Relaxed surfaces of HgTi2Cu (P4/nmm)

Miller indices refer to the conventional cell with roughly a = 3.1 Å, c = 13.9 Å. A slab's termination, or an adsorbate's site, needn't be the most stable one. Unless it was free, the lattice is the bulk crystal's, which may come from another functional.

A (001) slab (2 Cu, 2 Hg and 4 Ti atoms), relaxed in RPBE:
8
Lattice="3.158 0 0 0 3.158 0 0 0 26.4105" pbc="T T F"
Hg 2.369 2.369 7.359
Ti 0.79 0.79 9.339
Ti 2.369 2.369 11.089
Cu 0.79 0.79 12.546
Cu 2.369 2.369 13.865
Ti 0.79 0.79 15.322
Ti 2.369 2.369 17.072
Hg 0.79 0.79 19.051

A (001) slab with F added as an adsorbate (8 Cu, 1 F, 8 Hg and 16 Ti atoms), relaxed in RPBE with the first 16 atoms held:
33
Lattice="6.3161 0 0 0 6.3161 0 0 0 26.4105" pbc="T T F"
Hg 2.369 2.369 6.109
Hg 5.527 2.369 6.109
Hg 2.369 5.527 6.109
Hg 5.527 5.527 6.109
Ti 0.79 0.79 8.089
Ti 3.948 0.79 8.089
Ti 0.79 3.948 8.089
Ti 3.948 3.948 8.089
Ti 2.369 2.369 9.839
Ti 5.527 2.369 9.839
Ti 2.369 5.527 9.839
Ti 5.527 5.527 9.839
Cu 0.79 0.79 11.296
Cu 3.948 0.79 11.296
Cu 0.79 3.948 11.296
Cu 3.948 3.948 11.296
Cu 2.406 2.369 12.626
Cu 5.489 2.369 12.626
Cu 2.403 5.527 12.614
Cu 5.493 5.527 12.614
Ti 0.79 0.781 14.026
Ti 0.79 3.956 14.026
Ti 3.948 0.777 14.141
Ti 3.948 3.96 14.141
Ti 2.268 2.369 15.815
Ti 5.627 2.369 15.815
Ti 2.234 5.527 15.878
Ti 5.661 5.527 15.878
Hg 3.948 0.796 17.68
Hg 3.948 3.941 17.68
Hg 0.79 0.749 18.015
Hg 0.79 3.988 18.015
F 0.79 2.369 19.683

A (001) slab with F added as an adsorbate (8 Cu, 1 F, 8 Hg and 16 Ti atoms), relaxed in RPBE with the first 16 atoms held:
33
Lattice="6.3161 0 0 0 6.3161 0 0 0 26.4105" pbc="T T F"
Hg 2.369 2.369 6.109
Hg 5.527 2.369 6.109
Hg 2.369 5.527 6.109
Hg 5.527 5.527 6.109
Ti 0.79 0.79 8.089
Ti 3.948 0.79 8.089
Ti 0.79 3.948 8.089
Ti 3.948 3.948 8.089
Ti 2.369 2.369 9.839
Ti 5.527 2.369 9.839
Ti 2.369 5.527 9.839
Ti 5.527 5.527 9.839
Cu 0.79 0.79 11.296
Cu 3.948 0.79 11.296
Cu 0.79 3.948 11.296
Cu 3.948 3.948 11.296
Cu 2.388 2.388 12.628
Cu 5.507 2.388 12.62
Cu 2.388 5.507 12.62
Cu 5.509 5.509 12.602
Ti 0.781 0.781 14.02
Ti 3.959 0.779 14.081
Ti 0.779 3.959 14.081
Ti 3.96 3.96 14.139
Ti 2.314 2.314 15.785
Ti 5.584 2.309 15.841
Ti 2.309 5.584 15.841
Ti 5.618 5.618 15.905
Hg 3.957 3.957 17.663
Hg 3.911 0.809 17.878
Hg 0.809 3.911 17.878
Hg 0.695 0.695 18.008
F 1.926 1.926 19.48
